Relaxed structures: Si/Si0.28125Ge0.59375Sn0.125 on Si0.6875Ge0.3125(001)

Each layer is strained to the substrate's lattice, and an alloy is one quasirandom cell.

Bulk Si0.28125Ge0.59375Sn0.125, strained in its (001) plane (19 Ge, 9 Si and 4 Sn atoms), relaxed in r2SCAN+rVV10:
32
Lattice="7.7782 0 0 0 7.7782 0 0 0 11.681" pbc="T T T"
Ge 3.923 3.925 0.725
Sn 7.742 3.917 0.727
Ge 3.896 7.744 0.762
Sn 7.774 7.757 0.766
Ge 2.039 3.924 2.242
Si 2.065 7.752 2.23
Si 5.729 3.951 2.268
Si 5.713 7.731 2.254
Ge 2.076 1.907 3.582
Ge 5.704 1.941 3.553
Ge 2.009 5.883 3.7
Si 5.76 5.856 3.671
Ge 7.737 5.944 5.035
Sn 7.771 1.833 5.051
Ge 3.9 1.941 5.149
Si 3.919 5.842 5.128
Ge 3.898 3.926 6.544
Ge 3.923 7.742 6.561
Sn 0.003 3.978 6.66
Si 7.741 7.679 6.662
Ge 1.957 7.722 8.007
Si 5.816 7.725 8.015
Ge 2.083 3.929 8.127
Ge 5.706 3.922 8.131
Ge 5.778 1.882 9.444
Ge 2.002 1.912 9.471
Si 2.011 5.854 9.49
Si 5.769 5.879 9.463
Ge 7.772 5.85 10.732
Ge 7.768 1.934 10.801
Ge 3.898 5.867 10.94
Ge 3.903 1.914 11.005

A superlattice of the two layers (27 Ge, 62 Si and 7 Sn atoms), relaxed in r2SCAN:
96
Lattice="7.7782 0 0 0 7.7782 0 0 0 33.66" pbc="T T T"
Si 3.894 3.92 0.657
Si 7.773 3.982 0.719
Si 3.899 7.748 0.658
Si 7.767 7.687 0.717
Si 1.958 3.918 2.015
Si 5.82 3.912 2.026
Si 1.957 7.752 2.011
Si 5.82 7.757 2.031
Si 1.946 1.945 3.329
Si 5.832 1.946 3.345
Si 1.964 5.836 3.384
Si 5.814 5.833 3.39
Si 0.003 1.946 4.681
Si 3.886 1.945 4.689
Si 0.001 5.835 4.7
Si 3.888 5.833 4.739
Si 0.002 0.005 6.032
Si 0.002 3.886 6.032
Si 3.888 0.011 6.052
Si 3.888 3.879 6.054
Si 1.938 0.005 7.383
Si 5.842 0.006 7.381
Si 1.937 3.885 7.384
Si 5.842 3.885 7.382
Si 1.935 1.945 8.725
Si 5.844 1.945 8.725
Si 1.937 5.835 8.72
Si 5.842 5.835 8.72
Si 3.889 1.946 10.045
Si 3.888 5.835 10.047
Si 0.002 1.944 10.079
Si 0.002 5.836 10.08
Si 0.003 0.005 11.429
Si 3.887 0.004 11.379
Si 0.002 3.887 11.423
Si 3.889 3.888 11.382
Si 5.808 0.006 12.737
Si 1.966 3.884 12.744
Si 5.813 3.886 12.739
Si 1.971 0.008 12.751
Si 5.799 1.945 14.089
Si 1.98 1.95 14.108
Si 1.975 5.832 14.076
Si 5.806 5.837 14.067
Si 7.776 5.844 15.327
Si 7.77 1.939 15.352
Si 3.9 1.955 15.509
Si 3.894 5.827 15.454
Ge 3.917 3.923 16.901
Sn 7.745 3.903 16.927
Ge 3.896 7.749 16.864
Sn 7.772 7.769 16.954
Ge 2.044 3.92 18.429
Si 5.72 3.948 18.444
Si 5.69 7.735 18.405
Si 2.086 7.756 18.379
Ge 5.691 1.936 19.718
Ge 2.086 1.898 19.751
Si 5.751 5.862 19.827
Ge 2.015 5.892 19.859
Sn 7.768 1.826 21.202
Ge 7.734 5.949 21.186
Ge 3.9 1.939 21.322
Si 3.919 5.846 21.292
Ge 3.898 3.93 22.706
Ge 3.923 7.74 22.726
Sn 0.004 3.976 22.808
Si 7.74 7.678 22.816
Ge 1.952 7.722 24.162
Si 5.82 7.724 24.169
Ge 2.08 3.929 24.285
Ge 5.709 3.924 24.288
Ge 2.001 1.908 25.628
Ge 5.779 1.877 25.596
Si 2.008 5.858 25.644
Si 5.771 5.884 25.615
Ge 7.771 5.849 26.884
Ge 7.766 1.932 26.955
Ge 3.899 5.88 27.09
Ge 3.904 1.898 27.16
Ge 3.928 3.926 28.528
Sn 7.738 3.916 28.555
Ge 3.896 7.739 28.626
Sn 7.775 7.754 28.597
Ge 2.052 3.923 30.041
Si 5.717 3.949 30.081
Si 2.047 7.746 30.084
Si 5.733 7.724 30.106
Ge 2.068 1.928 31.4
Ge 5.708 1.953 31.379
Si 5.768 5.831 31.505
Ge 2.004 5.852 31.526
Sn 7.772 1.946 32.889
Ge 7.743 5.832 32.89
Ge 3.895 1.944 32.961
Si 3.917 5.834 32.95
